Relaxed structures: Pnma Sb2S3(100) on P42/mbc PdSe(001)

3 cells of Sb2S3(100) on 1 of PdSe(001), with [001] along [100]; the film is strained by +3.8% and +1.1% in the plane and −1.9% along its normal. The learned potential PET-MAD placed the film on the substrate, for up to three pairs of terminations. DFT then relaxed up to 6 Å on each side of the interface, with the rest of the substrate held and the rest of the film rigid, and the same atoms of each slab alone.

The interface (84 Pd, 72 S, 48 Sb and 84 Se atoms), relaxed in r2SCAN+rVV10:
288
Lattice="11.6486 0 0 0 11.6486 0 0 0 60.48" pbc="T T F"
Pd 10.362 0.346 7.199
Pd 1.305 11.258 7.214
Pd 8.45 2.613 7.565
Pd 3.193 8.982 7.577
Se 1.117 4.652 8.289
Se 7.827 4.783 8.32
Se 3.822 6.82 8.341
Se 10.528 6.954 8.298
Se 2.097 1.542 8.36
Se 9.543 10.087 8.362
Se 6.909 1.041 8.501
Se 4.728 10.583 8.477
Se 4.578 3.84 8.608
Pd 10.295 4.548 8.555
Pd 1.351 7.054 8.57
Se 7.072 7.784 8.606
Pd 4.485 1.405 8.669
Se 10.492 2.104 8.747
Pd 7.15 10.222 8.651
Se 1.147 9.497 8.754
Pd 2.668 4.202 10.155
Pd 6.356 4.334 10.239
Pd 5.296 7.303 10.247
Pd 8.984 7.452 10.158
Pd 3.091 9.992 10.248
Pd 0.622 1.546 10.326
Pd 8.55 1.649 10.257
Pd 11.021 10.093 10.327
Se 4.518 3.783 11.779
Se 7.135 7.867 11.78
Se 10.388 2.063 11.859
Se 1.26 9.584 11.858
Se 6.963 1.124 11.988
Pd 4.521 1.325 11.956
Pd 10.325 4.515 12.001
Se 1.119 4.692 11.959
Se 10.53 6.956 11.961
Pd 1.322 7.13 11.999
Pd 7.124 10.322 11.964
Se 4.683 10.523 11.978
Se 2.105 1.283 12.206
Se 7.883 4.546 12.169
Se 3.765 7.102 12.172
Se 9.54 10.367 12.208
Pd 10.135 0.525 13.74
Pd 7.484 2.697 13.74
Pd 1.66 3.127 13.74
Pd 4.311 5.299 13.74
Pd 7.338 6.35 13.74
Pd 9.989 8.522 13.74
Pd 4.165 8.951 13.74
Pd 1.513 11.123 13.74
Se 2.063 1.281 15.321
Se 7.888 4.544 15.321
Se 3.761 7.105 15.321
Se 9.585 10.368 15.321
Se 6.948 1.124 15.496
Pd 4.51 1.314 15.496
Pd 10.335 4.51 15.496
Se 1.124 4.7 15.496
Se 10.525 6.948 15.496
Pd 1.314 7.138 15.496
Pd 7.138 10.335 15.496
Se 4.7 10.525 15.496
Se 10.368 2.063 15.672
Se 4.544 3.761 15.672
Se 7.105 7.888 15.672
Se 1.281 9.585 15.672
Pd 0.525 1.513 17.253
Pd 8.522 1.66 17.253
Pd 2.697 4.165 17.253
Pd 6.35 4.311 17.253
Pd 5.299 7.338 17.253
Pd 8.951 7.484 17.253
Pd 3.127 9.989 17.253
Pd 11.123 10.135 17.253
Se 10.368 2.063 18.834
Se 4.544 3.761 18.834
Se 7.105 7.888 18.834
Se 1.281 9.585 18.834
Se 6.948 1.124 19.009
Pd 4.51 1.314 19.009
Pd 10.335 4.51 19.009
Se 1.124 4.7 19.009
Se 10.525 6.948 19.009
Pd 1.314 7.138 19.009
Pd 7.138 10.335 19.009
Se 4.7 10.525 19.009
Se 2.063 1.281 19.185
Se 7.888 4.544 19.185
Se 3.761 7.105 19.185
Se 9.585 10.368 19.185
Pd 10.135 0.525 20.766
Pd 7.484 2.697 20.766
Pd 1.66 3.127 20.766
Pd 4.311 5.299 20.766
Pd 7.338 6.35 20.766
Pd 9.989 8.522 20.766
Pd 4.165 8.951 20.766
Pd 1.513 11.123 20.766
Se 2.063 1.281 22.347
Se 7.888 4.544 22.347
Se 3.761 7.105 22.347
Se 9.585 10.368 22.347
Se 6.948 1.124 22.522
Pd 4.51 1.314 22.522
Pd 10.335 4.51 22.522
Se 1.124 4.7 22.522
Se 10.525 6.948 22.522
Pd 1.314 7.138 22.522
Pd 7.138 10.335 22.522
Se 4.7 10.525 22.522
Se 10.368 2.063 22.697
Se 4.544 3.761 22.697
Se 7.105 7.888 22.697
Se 1.281 9.585 22.697
Pd 0.525 1.513 24.278
Pd 8.522 1.66 24.278
Pd 2.697 4.165 24.278
Pd 6.35 4.311 24.278
Pd 5.299 7.338 24.278
Pd 8.951 7.484 24.278
Pd 3.127 9.989 24.278
Pd 11.123 10.135 24.278
Se 10.373 2.044 25.832
Se 7.091 7.888 25.834
Se 4.535 3.787 25.883
Se 1.29 9.621 25.895
Se 6.897 1.1 25.971
Pd 10.388 4.486 26.032
Se 10.588 6.907 25.953
Pd 1.372 7.164 26.042
Pd 7.078 10.318 26.025
Pd 4.463 1.342 26.057
Se 1.181 4.718 26.083
Se 9.529 10.299 26.135
Se 4.649 10.547 26.071
Se 7.928 4.502 26.15
Se 2.025 1.329 26.304
Se 3.813 7.152 26.276
Pd 10.058 0.464 27.674
Pd 7.454 2.655 27.701
Pd 7.352 6.317 27.71
Pd 10.044 8.457 27.701
Pd 1.663 3.185 27.91
Pd 4.313 5.303 27.866
Pd 4.174 9.008 27.881
Pd 1.588 11.143 27.892
Pd 10.547 4.505 29.023
Se 7.99 4.49 29.24
Se 9.552 10.285 29.211
Pd 7.074 10.234 29.298
Se 6.886 1.05 29.44
Se 10.751 6.902 29.413
Se 2.013 1.337 29.503
Se 10.358 2.092 29.451
Pd 1.488 7.19 29.548
Se 3.915 7.164 29.49
Pd 4.456 1.413 29.588
Se 7.404 7.824 29.656
Se 1.288 4.718 29.774
Se 4.572 10.578 29.753
Se 4.376 3.838 29.867
Se 1.345 9.646 29.866
Pd 6.038 5.678 30.292
Pd 8.402 2.145 30.983
Pd 5.396 8.419 31.016
Pd 3.087 10.086 31.686
S 9.56 11.408 32.025
S 9.616 3.798 32.172
S 9.554 7.52 32.167
Sb 11.372 1.855 32.461
Sb 11.243 9.519 32.55
Sb 11.513 5.812 32.642
S 6.669 5.635 32.696
S 6.77 9.323 32.81
S 6.989 1.886 32.883
S 1.557 11.433 33.316
S 1.576 7.587 33.546
S 1.524 3.656 33.56
Sb 4.486 9.505 33.946
Sb 7.882 7.454 34.027
Sb 7.924 3.889 34.078
Sb 8.476 0.132 34.202
Sb 3.958 1.7 34.364
Sb 3.972 5.589 34.366
S 10.329 1.723 34.8
S 10.604 5.636 34.941
S 10.517 9.511 34.94
S 5.308 11.445 35.321
S 5.247 3.649 35.437
S 5.146 7.499 35.474
Sb 0.894 11.407 35.763
Sb 0.689 3.892 35.869
Sb 0.706 7.785 35.87
S 2.513 9.56 36.258
S 2.56 1.683 36.381
S 2.484 5.594 36.431
S 8.183 3.599 37.499
S 8.183 7.482 37.499
S 8.183 11.365 37.499
Sb 6.427 1.662 38.148
Sb 6.427 5.545 38.148
Sb 6.427 9.428 38.148
S 11.028 1.661 38.417
S 11.028 5.544 38.417
S 11.028 9.427 38.417
S 4.642 3.604 39.2
S 4.642 7.487 39.2
S 4.642 11.37 39.2
Sb 9.759 3.602 39.451
Sb 9.759 7.485 39.451
Sb 9.759 11.368 39.451
Sb 2.259 1.663 40.153
Sb 2.259 5.545 40.153
Sb 2.259 9.428 40.153
S 7.386 1.66 40.399
S 7.386 5.543 40.399
S 7.386 9.426 40.399
S 1.011 3.606 41.208
S 1.011 7.489 41.208
S 1.011 11.371 41.208
Sb 5.598 3.603 41.457
Sb 5.598 7.486 41.457
Sb 5.598 11.369 41.457
S 3.838 1.657 42.105
S 3.838 5.54 42.105
S 3.838 9.423 42.105
S 9.67 3.598 43.124
S 9.67 7.481 43.124
S 9.67 11.364 43.124
Sb 11.42 1.652 43.785
Sb 11.42 5.535 43.785
Sb 11.42 9.418 43.785
S 6.82 1.654 44.039
S 6.82 5.537 44.039
S 6.82 9.42 44.039
S 1.557 3.597 44.836
S 1.557 7.48 44.836
S 1.557 11.363 44.836
Sb 8.089 3.596 45.074
Sb 8.089 7.479 45.074
Sb 8.089 11.362 45.074
Sb 3.937 1.653 45.781
Sb 3.937 5.535 45.781
Sb 3.937 9.418 45.781
S 10.46 1.656 46.038
S 10.46 5.539 46.038
S 10.46 9.422 46.038
S 5.193 3.592 46.816
S 5.193 7.475 46.816
S 5.193 11.358 46.816
Sb 0.599 3.595 47.085
Sb 0.599 7.478 47.085
Sb 0.599 11.361 47.085
S 2.362 1.656 47.731
S 2.362 5.539 47.731
S 2.362 9.422 47.731
S 8.247 3.597 48.74
S 8.247 7.479 48.74
S 8.247 11.362 48.74
Sb 6.459 1.653 49.383
Sb 6.459 5.536 49.383
Sb 6.459 9.419 49.383
S 11.067 1.653 49.736
S 11.067 5.535 49.736
S 11.067 9.418 49.736
S 4.711 3.6 50.397
S 4.711 7.483 50.397
S 4.711 11.366 50.397
Sb 9.735 3.595 50.732
Sb 9.735 7.478 50.732
Sb 9.735 11.36 50.732
Sb 2.1 1.659 51.477
Sb 2.1 5.542 51.477
Sb 2.1 9.425 51.477
S 7.432 1.651 51.629
S 7.432 5.534 51.629
S 7.432 9.417 51.629
S 0.972 3.601 52.619
S 0.972 7.484 52.619
S 0.972 11.367 52.619
Sb 5.558 3.595 52.677
Sb 5.558 7.478 52.677
Sb 5.558 11.361 52.677
S 3.868 1.656 53.323
S 3.868 5.538 53.323
S 3.868 9.421 53.323

The strained slab of Pnma Sb2S3(100) alone (72 S and 48 Sb atoms), relaxed in r2SCAN+rVV10:
120
Lattice="11.6486 0 0 0 11.6486 0 0 0 34.56" pbc="T T F"
S 9.698 3.625 6.57
S 9.693 7.505 6.57
S 9.697 11.384 6.568
Sb 11.394 1.687 7.219
Sb 11.385 5.569 7.217
Sb 11.387 9.455 7.217
S 6.798 1.676 7.275
S 6.793 5.561 7.281
S 6.793 9.441 7.28
S 1.606 3.619 8.26
S 1.617 7.503 8.265
S 1.605 11.387 8.258
Sb 7.929 3.621 8.413
Sb 7.931 7.503 8.415
Sb 7.93 11.384 8.413
Sb 3.928 1.674 9.169
Sb 3.92 5.56 9.168
Sb 3.919 9.44 9.168
S 10.536 1.678 9.492
S 10.54 5.563 9.495
S 10.538 9.44 9.494
S 5.248 3.616 10.165
S 5.245 7.499 10.167
S 5.249 11.382 10.166
Sb 0.634 3.629 10.511
Sb 0.634 7.513 10.51
Sb 0.633 11.395 10.511
S 2.423 1.674 11.153
S 2.424 5.556 11.153
S 2.424 9.447 11.154
S 8.19 3.611 12.168
S 8.19 7.494 12.168
S 8.19 11.377 12.168
Sb 6.434 1.674 12.817
Sb 6.434 5.556 12.817
Sb 6.434 9.439 12.817
S 11.035 1.672 13.085
S 11.035 5.555 13.085
S 11.035 9.438 13.085
S 4.65 3.615 13.868
S 4.65 7.498 13.868
S 4.65 11.381 13.868
Sb 9.767 3.614 14.12
Sb 9.767 7.497 14.12
Sb 9.767 11.379 14.12
Sb 2.266 1.674 14.821
Sb 2.266 5.557 14.821
Sb 2.266 9.44 14.821
S 7.393 1.671 15.067
S 7.393 5.554 15.067
S 7.393 9.437 15.067
S 1.018 3.617 15.876
S 1.018 7.5 15.876
S 1.018 11.383 15.876
Sb 5.606 3.614 16.126
Sb 5.606 7.497 16.126
Sb 5.606 11.38 16.126
S 3.846 1.669 16.773
S 3.846 5.552 16.773
S 3.846 9.435 16.773
S 9.677 3.609 17.793
S 9.677 7.492 17.793
S 9.677 11.375 17.793
Sb 11.427 1.664 18.453
Sb 11.427 5.547 18.453
Sb 11.427 9.429 18.453
S 6.827 1.666 18.708
S 6.827 5.548 18.708
S 6.827 9.431 18.708
S 1.565 3.608 19.504
S 1.565 7.491 19.504
S 1.565 11.374 19.504
Sb 8.097 3.607 19.742
Sb 8.097 7.49 19.742
Sb 8.097 11.373 19.742
Sb 3.944 1.664 20.449
Sb 3.944 5.547 20.449
Sb 3.944 9.43 20.449
S 10.467 1.668 20.706
S 10.467 5.551 20.706
S 10.467 9.434 20.706
S 5.2 3.604 21.485
S 5.2 7.487 21.485
S 5.2 11.369 21.485
Sb 0.607 3.606 21.753
Sb 0.607 7.489 21.753
Sb 0.607 11.372 21.753
S 2.369 1.668 22.4
S 2.369 5.551 22.4
S 2.369 9.433 22.4
S 8.254 3.608 23.409
S 8.254 7.491 23.409
S 8.254 11.374 23.409
Sb 6.466 1.665 24.052
Sb 6.466 5.548 24.052
Sb 6.466 9.43 24.052
S 11.075 1.664 24.404
S 11.075 5.547 24.404
S 11.075 9.43 24.404
S 4.718 3.612 25.066
S 4.718 7.495 25.066
S 4.718 11.378 25.066
Sb 9.742 3.606 25.4
Sb 9.742 7.489 25.4
Sb 9.742 11.372 25.4
Sb 2.107 1.671 26.146
Sb 2.107 5.554 26.146
Sb 2.107 9.437 26.146
S 7.439 1.662 26.297
S 7.439 5.545 26.297
S 7.439 9.428 26.297
S 0.979 3.613 27.287
Sb 5.565 3.607 27.345
S 0.979 7.496 27.287
Sb 5.565 7.489 27.345
S 0.979 11.379 27.287
Sb 5.565 11.372 27.345
S 3.875 1.667 27.992
S 3.875 5.55 27.992
S 3.875 9.433 27.992
